Relaxed crystal structures

BaSrY4O8 (Pmc21), relaxed in r2SCAN:
{"group": "Pmc2_1", "cell": {"a": 3.432, "b": 12.039, "c": 10.248}, "sites": [["Ba", "2a", 0, 0.1, 0], ["Sr", "2b", 0.5, 0.3987, 0.4934], ["Y", "2a", 0, 0.1428, 0.6709], ["Y", "2a", 0, 0.3628, 0.17], ["Y", "2b", 0.5, 0.1438, 0.3256], ["Y", "2b", 0.5, 0.3658, 0.8209], ["O", "2a", 0, 0.0337, 0.2654], ["O", "2a", 0, 0.2732, 0.3703], ["O", "2a", 0, 0.3304, 0.67], ["O", "2a", 0, 0.4233, 0.9573], ["O", "2b", 0.5, 0.0893, 0.5372], ["O", "2b", 0.5, 0.1793, 0.8165], ["O", "2b", 0.5, 0.2345, 0.129], ["O", "2b", 0.5, 0.4663, 0.2315]]}
